Relaxed crystal structures

Y5Ir3 (P63/mcm), relaxed in r2SCAN:
{"group": "P6_3/mcm", "cell": {"a": 8.307, "c": 6.257}, "sites": [["Y", "4d", "1/3", "2/3", 0], ["Y", "6g", 0.2625, 0, 0.25], ["Ir", "6g", 0.6117, 0, 0.25]]}

Y5Ru3 (P4/ncc), relaxed in r2SCAN:
{"group": "P4/ncc", "origin": 2, "cell": {"a": 10.788, "c": 6.401}, "sites": [["Y", "4b", 0.75, 0.25, 0], ["Y", "16g", 0.0423, 0.1627, 0.1168], ["Ru", "4c", 0.25, 0.25, 0.3624], ["Ru", "8f", 0.0971, 0.9029, 0.25]]}

Y5Os3 (P4/ncc), relaxed in r2SCAN:
{"group": "P4/ncc", "origin": 2, "cell": {"a": 10.813, "c": 6.391}, "sites": [["Y", "4b", 0.75, 0.25, 0], ["Y", "16g", 0.0417, 0.1641, 0.1197], ["Os", "4c", 0.25, 0.25, 0.3673], ["Os", "8f", 0.0965, 0.9035, 0.25]]}

Y5Ru3 (P63/mcm), relaxed in r2SCAN:
{"group": "P6_3/mcm", "cell": {"a": 8.176, "c": 6.401}, "sites": [["Y", "4d", "1/3", "2/3", 0], ["Y", "6g", 0.2595, 0, 0.25], ["Ru", "6g", 0.6059, 0, 0.25]]}

Y5Ru3 (P63/mcm), relaxed in PBEsol:
{"group": "P6_3/mcm", "cell": {"a": 8.104, "c": 6.273}, "sites": [["Y", "4d", "1/3", "2/3", 0], ["Y", "6g", 0.2587, 0, 0.25], ["Ru", "6g", 0.6052, 0, 0.25]]}

Y5Co3 (Cmcm), relaxed in r2SCAN:
{"group": "Cmcm", "cell": {"a": 3.735, "b": 12.217, "c": 16.738}, "sites": [["Y", "4c", 0, 0.167, 0.25], ["Y", "8f", 0, 0.1439, 0.4661], ["Y", "8f", 0, 0.4352, 0.3567], ["Co", "4c", 0, 0.8619, 0.25], ["Co", "8f", 0, 0.7516, 0.3687]]}

Y5Ni3 (Cmcm), relaxed in r2SCAN:
{"group": "Cmcm", "cell": {"a": 3.725, "b": 11.988, "c": 16.888}, "sites": [["Y", "4c", 0, 0.1662, 0.25], ["Y", "8f", 0, 0.1415, 0.4635], ["Y", "8f", 0, 0.4312, 0.3576], ["Ni", "4c", 0, 0.8613, 0.25], ["Ni", "8f", 0, 0.746, 0.372]]}

Y5Ru3 (P4/mmm), relaxed in r2SCAN:
{"group": "P4/mmm", "cell": {"a": 3.409, "c": 16.352}, "sites": [["Ru", "1a", 0, 0, 0], ["Y", "2h", 0.5, 0.5, 0.1003], ["Y", "2g", 0, 0, 0.2961], ["Ru", "2h", 0.5, 0.5, 0.3913], ["Y", "1b", 0, 0, 0.5]]}

Y5Rh3 (P4/mmm), relaxed in r2SCAN:
{"group": "P4/mmm", "cell": {"a": 3.418, "c": 16.469}, "sites": [["Rh", "1a", 0, 0, 0], ["Y", "2h", 0.5, 0.5, 0.101], ["Y", "2g", 0, 0, 0.2939], ["Rh", "2h", 0.5, 0.5, 0.3926], ["Y", "1b", 0, 0, 0.5]]}

Y5Ru3 (I4/mcm), relaxed in r2SCAN:
{"group": "I4/mcm", "cell": {"a": 7.231, "c": 14.421}, "sites": [["Y", "4c", 0, 0, 0], ["Y", "16l", 0.1785, 0.6785, 0.1443], ["Ru", "4a", 0, 0, 0.25], ["Ru", "8h", 0.3809, 0.8809, 0]]}

Y5Ru3 (P4/mmm), relaxed in r2SCAN:
{"group": "P4/mmm", "cell": {"a": 3.412, "c": 32.701}, "sites": [["Ru", "1a", 0, 0, 0], ["Y", "2h", 0.5, 0.5, 0.0514], ["Ru", "2g", 0, 0, 0.106], ["Y", "2h", 0.5, 0.5, 0.153], ["Y", "2g", 0, 0, 0.2499], ["Ru", "2h", 0.5, 0.5, 0.2999], ["Y", "2g", 0, 0, 0.3501], ["Y", "2h", 0.5, 0.5, 0.4499], ["Ru", "1b", 0, 0, 0.5]]}
